Relaxed structures from a DFT study of interstitial H near the interface of amorphous Al2O3 on amorphous InGa3Zn2O8

They can include metastable forms and reference structures, such as a clean host or a free molecule. Learned potentials proposed many of the starting structures, and made any amorphous part.

A periodic cell (Al104Ga60HIn20O316Zn40, net moment 1 μB), relaxed in HSE06:
541
Lattice="11 11 0 -11 11 0 0 0 25.3497" pbc="T T T"
Ga -2.635 3.931 0.21
O -3.141 9.356 0.224
O 7.867 9.364 0.231
Ga -2.616 14.934 0.211
O 0.283 9.893 0.265
O 0.285 20.91 0.285
In 2.534 3.909 0.4
In 2.533 14.881 0.386
O -5.391 7.177 0.688
O 5.623 7.203 0.737
Zn -3.48 11.301 0.681
Zn 7.528 11.303 0.687
Zn -7.403 11.698 0.67
Zn 3.599 11.671 0.668
Ga -1.416 9.081 0.913
Ga -5.453 16.248 0.943
Ga 5.541 16.222 0.93
Ga -1.413 20.09 0.925
Ga 3.447 7.341 0.985
Ga 3.451 18.319 0.952
O -2.054 5.486 1.132
O 3.69 5.473 1.127
O 3.687 16.452 1.106
In -0.027 6.191 1.222
O 1.514 7.712 1.173
O -5.217 14.194 1.189
O 5.794 14.176 1.187
O -2.044 16.483 1.159
In -0.013 17.19 1.241
O 1.525 18.717 1.172
O -2.027 2.856 1.596
O -1.997 13.857 1.583
Zn -0.053 13.873 1.645
O 0.346 1.008 1.739
Zn -0.078 2.892 1.65
O -7.718 10.142 1.743
O 0.355 11.985 1.72
O -8.034 13.316 1.671
O 2.978 13.298 1.668
O 3.287 10.118 1.75
Zn -9.553 9.683 1.889
Zn 1.442 9.691 1.876
O -2.013 10.538 2.125
O 8.982 10.543 2.148
O 6.276 11.342 2.183
O -4.717 11.364 2.191
O 0.734 4.493 2.338
O -1.123 7.796 2.322
O 0.741 15.475 2.343
O -1.119 18.806 2.327
Ga -4.948 13.114 2.605
Ga 6.045 13.086 2.604
O -7.059 7.816 2.714
O -5.007 5.497 2.763
Zn -2.689 6.401 2.758
O 3.928 7.818 2.765
O -5.01 16.518 2.786
Zn -2.69 17.442 2.759
O -3.749 7.991 3.075
O 7.247 8.007 3.121
Ga -0.702 11.381 3.114
Ga 10.298 11.385 3.127
Zn -2.314 14.734 3.224
Zn -2.335 3.653 3.279
Ga -5.383 7.276 3.275
Ga 5.613 7.292 3.325
Ga -7.142 9.898 3.444
In -3.71 9.997 3.438
Ga 2.827 13.011 3.449
Ga 3.852 9.873 3.463
In 7.287 10.014 3.471
Ga -8.18 13.027 3.452
O 0.38 9.84 3.588
O 0.381 20.842 3.595
O 4.655 13.529 3.85
O -6.35 13.562 3.842
O 0.947 6.741 3.904
O 7.278 13.409 3.943
O -3.695 13.498 3.893
Zn -6.241 15.601 3.898
Zn 4.778 15.562 3.887
O 0.947 17.725 3.866
Ga -0.29 8.088 3.954
Ga -0.284 19.08 3.962
Ga 1.252 4.831 4.072
O -8.12 11.37 4.149
O 2.871 11.355 4.142
Ga 1.262 15.817 4.074
Zn 2.807 18.124 4.223
O -1.001 1.813 4.297
O -2.314 5.224 4.298
Zn 2.801 7.142 4.306
O -0.969 12.818 4.277
O -2.3 16.267 4.297
O -5.574 9.741 4.372
O 5.421 9.747 4.395
O 1.752 2.963 4.572
O 1.766 13.952 4.573
O 3.108 16.207 4.646
O 3.09 5.214 4.67
O -2.398 10.684 4.92
O -8.048 8.9 4.964
O 2.962 8.915 5.035
O 8.611 10.644 4.976
O -5.855 7.189 5.103
Zn -9.388 10.328 5.116
Zn 1.602 10.334 5.119
Ga -2.69 12.541 5.147
O 5.139 7.202 5.162
Ga 8.304 12.489 5.227
Ga -5.55 13.487 5.547
O -0.969 8.037 5.635
Ga 5.481 13.43 5.555
O 5.905 15.237 5.603
O -5.108 15.279 5.617
O -0.948 19.007 5.64
O 0.508 4.705 5.811
O 0.529 15.698 5.817
Zn -0.311 2.918 5.852
Ga -6.407 8.803 5.913
Zn -0.291 13.902 5.853
Ga 4.622 8.832 5.976
O -4.378 12.173 6.013
O 6.641 12.139 6.135
In -3.199 4.964 6.198
In -3.196 15.979 6.184
Zn 4.802 16.836 6.375
O -2.252 2.843 6.503
In 2.425 3.875 6.512
Zn 4.795 5.865 6.458
O -2.258 13.868 6.455
In 2.442 14.846 6.508
Zn -0.264 6.34 6.584
Zn -0.248 17.324 6.613
In 9.086 9.518 6.715
In -1.863 9.606 6.669
O 0.594 10.297 6.71
O -6.967 13.438 6.732
O 4.048 13.425 6.733
O 0.653 21.266 6.736
O -6.484 10.409 6.927
O 4.549 10.406 7.007
O -3.883 9.198 7.217
Ga -4.715 10.817 7.209
O 7.077 9.13 7.26
O 0.945 2.498 7.445
Ga 6.319 10.79 7.402
O 0.963 13.481 7.448
O -1.831 5.733 7.458
O 1.281 7.073 7.516
O -1.827 16.705 7.466
O 1.331 18.037 7.531
O -4.693 5.997 7.62
O -6.774 8.021 7.711
O 3.643 16.065 7.715
O -4.707 16.966 7.703
O 3.592 5.078 7.753
O 4.216 8.008 7.81
Ga 0.86 8.772 7.81
Zn -9.526 11.642 7.753
Zn 1.51 11.61 7.786
Ga 0.874 19.737 7.831
O -2.07 11.302 7.996
O 8.832 11.23 8.086
Ga -6.563 12.874 8.426
Ga 4.444 12.91 8.446
In -2.921 13.213 8.431
O -0.89 19.792 8.448
O -0.889 8.965 8.543
In 8.023 13.207 8.484
Ga -7.146 9.748 8.601
O -4.861 12.112 8.603
Zn 2.838 6.673 8.739
In -4.817 7.797 8.721
Ga 3.873 9.751 8.68
O 6.116 12.148 8.707
Zn 2.91 17.682 8.692
In 6.155 7.773 8.833
O -7.855 11.669 8.838
O 2.051 9.512 8.941
O 3.165 11.72 8.889
Ga 5.431 15.818 8.919
O -3.887 3.991 9.045
O -8.922 9.401 9.018
Ga -5.555 15.784 8.994
O -3.883 14.931 9.098
Ga 0.351 2.743 9.218
Zn -2.231 5.141 9.23
Ga 0.383 13.758 9.224
Zn -2.245 16.136 9.246
O -1.365 3.225 9.537
O -1.348 14.208 9.518
O 0.251 0.86 9.648
O -5.565 9.619 9.614
O 5.49 9.673 9.65
Ga -1.293 10.855 9.665
O 0.309 11.871 9.674
O -6.534 14.223 9.655
O 4.487 14.288 9.653
Ga 9.57 10.973 9.798
O 1.623 14.975 9.838
O 1.571 3.958 9.859
O -6.155 6.292 9.92
Ga -1.508 18.883 9.913
O 4.85 6.218 10.039
O -3.223 7.355 9.955
Ga -1.491 7.923 9.961
O -3.202 18.202 9.968
O -0.942 6.238 10.341
Zn -9.068 11.006 10.345
Zn -4.511 11.058 10.302
Zn 1.977 11.061 10.394
O -0.868 17.234 10.35
O -2.695 11.931 10.473
O 8.193 12.049 10.548
O 2.05 6.896 10.633
Zn 6.285 11.241 10.582
Ga 3.035 3.316 10.819
Ga 3.085 14.345 10.834
O 2.254 17.902 10.756
O -1.221 20.479 10.941
O -1.176 9.481 11.017
In 0.691 5.397 11.227
In 0.779 16.412 11.213
O 2.993 9.782 11.367
O -8.038 9.858 11.477
O -8.671 12.719 11.467
O 2.445 12.761 11.537
In -1.852 13.549 11.644
In -1.904 2.678 11.665
Zn -3.301 6.387 11.731
Ga 4.278 17.443 11.698
Zn -3.142 17.247 11.803
Ga 4.452 6.223 11.87
Ga 2.209 8.248 11.9
O -0.004 14.497 11.972
O 3.509 15.687 12.04
Ga 2.172 19.331 12.005
O -0.051 3.566 12.104
O -2.863 4.541 12.122
O 3.585 4.527 12.088
O 5.314 12.027 12.078
O -2.796 15.371 12.164
O -5.05 7.077 12.325
O 6.094 6.799 12.475
Zn 3.721 11.087 12.584
O -0.82 1.113 12.738
Zn -7.576 11.239 12.713
Ga 0.941 1.598 12.755
Ga -4.509 11.897 12.784
Ga 1.104 12.544 12.836
Ga -1.171 20.104 12.785
O -2.613 7.99 12.942
Ga -1.137 9.134 12.874
O -0.697 12.109 12.888
O -2.525 18.864 12.887
O 3.501 7.433 12.965
O 0.623 8.345 13.006
O 0.565 19.267 13.003
O -6.236 12.522 13.081
O 3.445 18.488 13.061
O 0.652 5.678 13.314
O 0.497 16.596 13.319
Ga 6.158 12.905 13.415
Ga -4.352 8.319 13.529
O 1.995 11.069 13.532
O -3.13 12.94 13.469
Ga 6.742 8.196 13.562
O -9.326 11.053 13.564
O 7.994 13.174 13.596
Zn -6.807 14.54 13.649
O 5.966 14.713 13.68
Al 0.008 14.975 13.706
Al -3.195 4.145 13.817
O 6.523 9.992 13.763
O -4.507 10.272 13.84
Zn 4.105 15.211 13.777
Al 0.164 4.097 13.899
Al -3.205 14.996 13.853
O 1.4 2.803 14.009
O -4.985 15.029 14.014
O 1.283 13.831 14.098
Al 0.717 7.093 14.304
O 9.7 10.069 14.33
Al 0.601 18.005 14.311
O -1.31 10.047 14.469
Ga 9.407 11.989 14.521
H -5.944 12.488 14.54
O -1.494 4.074 14.581
Ga -1.512 11.966 14.642
O -1.502 14.735 14.582
O -3.527 5.674 14.76
Al 3.77 7.451 14.818
O -3.312 16.604 14.81
O 4.118 5.667 14.929
Al -7.343 7.518 14.885
O 5.794 7.483 15.068
O -5.227 7.697 15.074
O -7.727 9.344 15.105
O 3.404 9.283 15.079
O 5.524 12.36 15.109
Al -5.119 16.479 15.124
O 4.198 16.751 15.053
Al -9.121 10.499 15.193
Al 2.053 10.47 15.163
O 2.089 6.864 15.315
O -0.688 7.313 15.316
Al 6.483 10.815 15.292
O 2.023 17.756 15.268
O -0.742 18.307 15.366
Al -4.516 10.988 15.509
O -5.546 12.45 15.473
O 3.312 14.451 15.496
O 3.304 3.394 15.556
Al -5.126 5.831 15.624
Al -2.246 6.528 15.727
O -0.469 1.939 15.8
Al 1.52 2.53 15.801
O 0.838 4.312 15.806
Al 2.582 5.141 15.783
Al -1.106 20.041 15.793
O 8.075 11.389 15.862
Al 1.473 13.504 15.871
Al 2.529 16.116 15.896
Al -1.027 9.015 15.972
O 0.709 9.666 16.034
O -2.896 11.445 15.977
O 2.349 11.966 16.043
O -0.406 12.857 15.994
Al -2.325 17.566 15.95
O -2.725 8.258 16.101
O 8.242 8.367 16.067
O -8.711 11.954 16.081
O 0.85 15.262 16.108
O 0.57 20.699 16.114
Al 4.819 13.715 16.151
Al -1.179 3.573 16.355
Al -6.228 13.878 16.407
Al -1.116 14.554 16.434
O -5.284 9.818 16.522
O 5.76 9.775 16.482
O 5.854 15.152 16.459
O -5.189 15.279 16.617
Al 6.555 8.147 16.727
Al -4.396 8.251 16.744
Al 4.103 9.349 16.72
Al -6.968 9.404 16.726
O -2.865 2.871 16.94
O -1.995 5.199 16.907
O -6.961 7.677 16.95
O 4.166 7.65 17.034
O -2.863 13.931 16.99
O -1.842 16.164 16.971
O -4.294 6.42 17.162
O -3.935 17.431 17.183
Al -3.636 4.418 17.353
Al 8.047 12.202 17.446
Al -3.601 15.539 17.365
O 2.644 5.302 17.555
O 2.956 10.202 17.625
Al -2.952 12.291 17.556
O 2.695 16.311 17.628
O -8.1 10.207 17.686
O 4.412 12.966 17.654
O 1.582 2.599 17.765
Al 1.212 9.625 17.764
O -6.707 13.059 17.839
O 1.656 13.531 17.813
Al 1.124 20.627 17.848
Al 2.792 12.033 17.911
Al -8.29 12.036 17.971
Al 2.957 6.964 18.112
O -0.73 9.127 18.085
O -0.636 3.492 18.168
O 1.493 7.959 18.218
Al 2.936 17.985 18.151
O 1.486 18.954 18.243
Al 1.291 4.362 18.326
O -4.419 11.648 18.317
O 6.625 11.613 18.31
O -0.574 14.455 18.258
Al 1.262 15.338 18.28
O -0.669 20.135 18.329
O -4.097 8.565 18.469
O 6.903 8.555 18.458
O -1.554 11.842 18.532
O 9.438 11.835 18.48
Al -0.014 1.847 18.556
O 0.202 5.737 18.568
O 0.976 11.189 18.601
O -10.028 11.268 18.613
Al 0.036 12.798 18.555
O 0.24 16.739 18.665
Al -1.457 5.076 18.933
Al -3.666 6.86 18.917
Al -0.153 7.443 18.935
Al -1.422 16.057 18.981
Al -3.608 17.892 18.951
Al -0.147 18.452 19.017
O -3.414 4.806 19.062
O -1.918 6.884 19.051
O -3.371 15.781 19.116
O -1.881 17.871 19.134
Al 5.243 12.565 19.199
Al -1.439 10.257 19.344
Al -5.819 12.565 19.302
Al -4.544 10.098 19.41
Al 6.469 10.073 19.366
Al 9.54 10.295 19.41
O 3.514 11.935 19.649
O 3.556 6.801 19.748
O -6.198 9.38 19.659
O 4.823 9.369 19.666
O -7.553 11.89 19.752
O 3.585 17.813 19.767
O 1.996 15.242 20.046
O 1.985 4.269 20.054
O -4.928 6.461 20.099
O 6.071 6.462 20.071
O 6.071 13.926 20.116
O -2.937 10.078 20.214
O 8.032 10.074 20.239
O -4.959 13.936 20.165
O 0.55 1.952 20.263
O 0.587 12.882 20.272
Al 1.079 11.139 20.487
Al -9.94 11.202 20.502
Al -4.729 15.726 20.503
Al 6.241 15.714 20.516
Al -5.99 7.848 20.627
Al 5.008 7.838 20.623
O -8.898 9.723 20.587
O 2.21 9.746 20.599
O -5.135 11.492 20.645
O 5.822 11.486 20.616
O -1.136 4.722 20.659
O 0.278 7.506 20.655
Al -7.219 10.385 20.714
Al 3.881 10.486 20.669
O -1.113 15.696 20.712
O 0.261 18.501 20.74
Al 3.041 5.517 20.809
O -0.465 10.312 20.779
Al 3.042 16.493 20.787
O -0.515 21.447 20.847
Al 1.41 3.07 21.245
Al 1.424 14.044 21.224
O 4.467 4.64 21.399
O 4.468 15.599 21.375
Al 0.127 5.843 21.514
Al 1.823 8.148 21.522
Al 6.673 12.836 21.465
Al -4.322 12.855 21.492
Al 0.155 16.814 21.549
O -4.663 8.622 21.603
O 6.335 8.572 21.642
Al 1.79 19.15 21.55
O 1.882 6.255 21.908
O 3.684 8.169 21.876
O -7.324 8.281 21.859
Al -3.294 9.591 21.884
Al 7.696 9.561 21.901
O 1.927 17.264 21.911
O -3.723 4.883 22.023
O -2.652 13.36 21.987
O 8.346 13.352 21.973
O -3.722 15.898 22.038
Al -2.032 4.228 22.138
O 2.79 13.429 22.236
Al -2.047 15.222 22.155
O -9.876 11.434 22.291
O 1.103 11.378 22.286
O -8.218 13.492 22.262
O 0.49 4.004 22.384
O 0.569 15.005 22.398
O -6.998 10.945 22.484
O 4.015 10.925 22.476
Al -0.28 10.168 22.593
Al 4.226 14.381 22.639
Al -0.281 21.208 22.619
O -1.814 9.062 22.717
Al -6.763 14.425 22.66
O -1.809 20.061 22.729
O -1.132 6.047 22.752
O 5.718 13.452 22.833
O -1.098 17.026 22.804
O -3.785 11.103 22.867
O 7.204 11.093 22.856
O -5.283 13.471 22.856
O 0.902 8.81 23.029
Al 2.578 11.813 23.034
Al -8.41 11.865 23.05
O 0.904 19.852 23.055
Al -4.352 5.78 23.422
O -5.912 6.434 23.377
Al -4.338 16.784 23.447
O 5.091 6.402 23.484
Al -1.672 7.48 23.538
Al -6.706 7.95 23.455
Al 4.303 7.923 23.477
Al -5.525 10.823 23.504
Al 5.475 10.809 23.512
Al -2.463 12.366 23.468
Al 8.526 12.357 23.454
Al -1.655 18.479 23.549
O -1.675 3.792 23.937
O -0.964 11.479 23.875
O 10.034 11.49 23.887
O -1.656 14.763 23.937
O -3.343 7.116 24.021
O -3.328 18.119 24.042
Al 0.09 3.982 24.06
O -5.538 9.164 24.137
Al 0.107 14.984 24.056
O 5.464 9.156 24.151
O -6.882 14.498 24.421
O 4.117 14.484 24.399
O 2.972 8.037 24.636
O 2.966 19.028 24.617
O -8.838 11.583 24.699
O 2.166 11.552 24.69
O -4.311 4.592 24.811
Al 1.137 8.388 24.772
Al -5.228 13.6 24.765
Al 5.771 13.59 24.751
O -4.285 15.599 24.833
Al 1.133 19.402 24.784
O -5.817 11.869 24.897
O 5.181 11.863 24.894
O -3.411 12.917 24.867
O 7.589 12.914 24.858
O 0.978 5.162 25.003
O -0.66 7.706 24.982
Al -4.351 8.193 25.04
O 0.979 16.157 25.02
O -0.651 18.716 24.998
O 0.56 2.611 25.067
Al 6.655 8.195 25.058
O 0.587 13.601 25.054
Al 0.452 0.769 25.225
Al 0.453 11.753 25.204
